Relaxed structures: R3m BaTiO3(11-20) on I-42d CuInS2(110)

2 cells of BaTiO3(11-20) on 1 of CuInS2(110), with [0001] along [1-11]; the film is strained by −2.0% and −2.9% in the plane and +1.6% along its normal. The learned potential PET-MAD placed the film on the substrate, for up to three pairs of terminations. DFT then relaxed up to 6 Å on each side of the interface, with the rest of the substrate held and the rest of the film rigid, and the same atoms of each slab alone.

The strained slab of R3m BaTiO3(11-20) alone (14 Ba, 42 O and 14 Ti atoms), relaxed in r2SCAN+rVV10:
70
Lattice="6.7768 0 0 -2.3177 6.3681 0 0 0 33.6" pbc="T T F"
O -0.052 2.45 6.996
O 2.177 5.634 6.996
Ba 4.496 1.636 8.06
Ba -0.051 4.82 8.06
O 2.358 3.135 8.152
O -2.189 6.319 8.152
Ti 0.936 1.757 8.254
Ti 3.165 4.941 8.253
O 2.338 0.777 9.587
O 4.568 3.961 9.587
O 0.016 2.402 9.672
O 2.246 5.586 9.672
Ti 3.295 0.095 11.04
O 4.539 1.611 11.045
Ti 5.524 3.279 11.04
O -0.009 4.796 11.045
Ba -0.017 0.046 11.076
Ba 2.213 3.23 11.076
O 2.275 0.825 12.446
O 4.505 4.009 12.446
O 0.012 2.411 12.528
O 2.241 5.595 12.528
O 0.048 0.035 13.927
Ti 1.01 1.646 13.925
Ba 4.469 1.638 13.925
O 2.278 3.219 13.927
Ba -0.078 4.822 13.925
Ti 3.24 4.83 13.925
O 0.017 2.422 15.34
O 2.246 5.606 15.34
O 2.29 0.828 15.387
O 4.519 4.013 15.387
Ba 6.742 0.046 16.798
Ti 3.284 0.054 16.797
O 4.551 1.627 16.799
Ba 2.195 3.23 16.798
Ti 5.513 3.238 16.797
O 0.004 4.811 16.799
O 2.29 0.83 18.213
O 4.52 4.014 18.213
O 0.016 2.421 18.26
O 2.245 5.604 18.26
O 0.048 0.035 19.672
Ti 1.01 1.646 19.67
Ba 4.469 1.638 19.67
O 2.278 3.219 19.672
Ba -0.078 4.822 19.67
Ti 3.24 4.83 19.67
O 2.29 0.828 21.133
O 0.017 2.422 21.085
O 4.519 4.013 21.133
O 2.246 5.606 21.085
Ba 6.752 0.056 22.509
Ba 2.205 3.24 22.509
Ti 3.283 0.094 22.563
O 4.538 1.629 22.552
Ti 5.513 3.278 22.563
O -0.009 4.813 22.552
O 0.01 2.417 23.931
O 2.24 5.601 23.931
O 2.337 0.79 24.01
O 4.567 3.974 24.01
Ti 0.934 1.768 25.339
Ti 3.163 4.952 25.339
O 2.362 3.146 25.451
O -2.186 6.33 25.451
Ba 4.492 1.65 25.561
Ba -0.055 4.834 25.561
O -0.043 2.456 26.612
O 2.186 5.64 26.612
